Relaxed structures: Au(111) on TiO2(110) (brookite structure)

The metal film is strained to fit the substrate, and the learned potential PET-MAD placed it. DFT then relaxed the substrate's upper half and the film's two nearest planes, with the rest of the film rigid.

The interface (32 Au, 32 O and 16 Ti atoms), relaxed in r2SCAN+rVV10:
80
Lattice="0 5.4434 0 -10.5028 0 0 0 0 28.7399" pbc="T T F"
O -6.05 1.974 5.5
O -0.985 3.722 5.784
O -8.752 4.314 5.97
O -8.629 1.864 6.11
O -3.241 5.202 6.058
Ti -4.798 0.796 6.253
Ti -7.122 3.183 6.277
O -0.433 0.993 6.458
O -3.63 2.246 6.528
O -6.075 4.71 6.454
Ti -10.172 2.935 6.616
Ti -1.69 5.083 6.922
Ti -9.16 0.308 7.065
O -10.273 4.433 7.96
O -5.045 0.899 8.089
O -7.306 3.223 8.161
Ti -3.477 2.324 8.275
O -7.833 0.509 8.415
O -1.94 3.429 8.383
O -9.879 2.006 8.496
O -2.271 0.665 8.569
Ti -6.151 4.905 8.569
O -4.761 3.627 8.73
Ti -8.133 2.206 9.537
Ti -0.387 3.237 9.452
O -3.741 1.858 10.277
Ti -2.362 0.552 10.43
O -6.251 4.795 10.416
O -9.134 3.451 10.495
O -6.574 2.057 10.619
O -0.692 4.928 10.574
Ti -5.01 3.15 10.739
O -1.159 2.204 10.844
O -3.516 4.603 10.912
O -8.71 1.006 11.022
Ti -9.844 5.117 11.884
Ti -6.838 0.376 12.001
Ti -8.828 2.52 12.365
O -2.451 0.766 12.512
O -4.913 3.274 12.504
O -8.056 4.45 12.53
Ti -1.368 2.236 12.773
Ti -3.759 4.734 12.782
O -5.286 0.376 12.864
O -10.356 3.571 12.882
O -10.214 1.099 12.99
O -7.521 1.731 13.23
O -2.427 3.544 13.372
Au -4.752 0.188 15.651
Au -2.123 1.535 15.704
Au -7.41 1.565 15.703
Au -4.825 2.912 15.685
Au -7.412 4.291 15.71
Au -10.025 0.207 15.753
Au -10.041 2.93 15.765
Au -2.172 4.269 15.759
Au -8.344 0.198 18.118
Au -3.122 0.176 18.124
Au -5.729 1.542 18.095
Au -0.486 1.559 18.148
Au -8.345 2.917 18.124
Au -3.122 2.893 18.122
Au -5.726 4.268 18.112
Au -0.495 4.282 18.138
Au -6.658 0.187 20.504
Au -1.407 0.187 20.504
Au -9.284 1.547 20.504
Au -4.033 1.547 20.504
Au -6.658 2.908 20.504
Au -1.407 2.908 20.504
Au -9.284 4.269 20.504
Au -4.033 4.269 20.504
Au -10.159 0.187 22.871
Au -4.908 0.187 22.871
Au -7.534 1.547 22.871
Au -2.282 1.547 22.871
Au -10.159 2.908 22.871
Au -4.908 2.908 22.871
Au -7.534 4.269 22.871
Au -2.282 4.269 22.871

The substrate's slab alone (32 O and 16 Ti atoms), relaxed in r2SCAN+rVV10:
48
Lattice="0 5.4434 0 -10.5028 0 0 0 0 28.7399" pbc="T T F"
O -6.05 1.974 5.5
O -0.985 3.722 5.784
O -8.752 4.314 5.97
O -8.629 1.864 6.11
O -3.241 5.202 6.058
Ti -4.798 0.796 6.253
Ti -7.122 3.183 6.277
O -0.433 0.993 6.458
O -3.63 2.246 6.528
O -6.075 4.71 6.454
Ti -10.172 2.935 6.616
Ti -1.69 5.083 6.922
Ti -9.16 0.308 7.065
O -10.273 4.433 7.96
O -5.045 0.899 8.089
O -7.306 3.223 8.161
Ti -3.477 2.324 8.275
O -7.833 0.509 8.415
O -1.94 3.429 8.383
O -9.879 2.006 8.496
O -2.271 0.665 8.569
Ti -6.151 4.905 8.569
O -4.761 3.627 8.73
Ti -8.133 2.206 9.537
Ti -0.387 3.237 9.452
O -3.758 1.819 10.261
Ti -2.367 0.541 10.422
O -6.245 4.783 10.422
O -9.143 3.439 10.493
O -6.58 2.021 10.607
O -0.686 4.938 10.575
Ti -5.041 3.123 10.715
O -1.213 2.224 10.83
O -3.473 4.547 10.902
O -8.748 1.013 11.029
Ti -9.863 5.139 11.924
Ti -6.827 0.365 12.068
Ti -8.847 2.514 12.373
O -2.442 0.736 12.536
O -4.887 3.2 12.464
O -8.085 4.453 12.53
Ti -1.395 2.263 12.715
Ti -3.719 4.649 12.739
O -5.277 0.244 12.934
O -10.391 3.583 12.879
O -10.268 1.133 13.019
O -7.532 1.724 13.205
O -2.467 3.471 13.494

The strained film alone (32 Au atoms), relaxed in r2SCAN+rVV10:
32
Lattice="0 5.4434 0 -10.5028 0 0 0 0 28.7399" pbc="T T F"
Au -9.984 0.152 15.592
Au -4.732 0.152 15.592
Au -7.358 1.513 15.592
Au -2.107 1.513 15.592
Au -9.984 2.874 15.592
Au -4.732 2.874 15.592
Au -7.358 4.234 15.592
Au -2.107 4.234 15.592
Au -8.283 0.151 18.005
Au -3.031 0.151 18.005
Au -5.657 1.512 18.005
Au -0.405 1.512 18.005
Au -8.283 2.873 18.005
Au -3.031 2.873 18.005
Au -5.657 4.234 18.005
Au -0.405 4.234 18.005
Au -6.557 0.154 20.378
Au -1.305 0.154 20.378
Au -9.182 1.515 20.378
Au -3.931 1.515 20.378
Au -6.557 2.876 20.378
Au -1.305 2.876 20.378
Au -9.182 4.237 20.378
Au -3.931 4.237 20.378
Au -10.058 0.154 22.745
Au -4.806 0.154 22.745
Au -7.432 1.515 22.745
Au -2.181 1.515 22.745
Au -10.058 2.876 22.745
Au -4.806 2.876 22.745
Au -7.432 4.237 22.745
Au -2.181 4.237 22.745
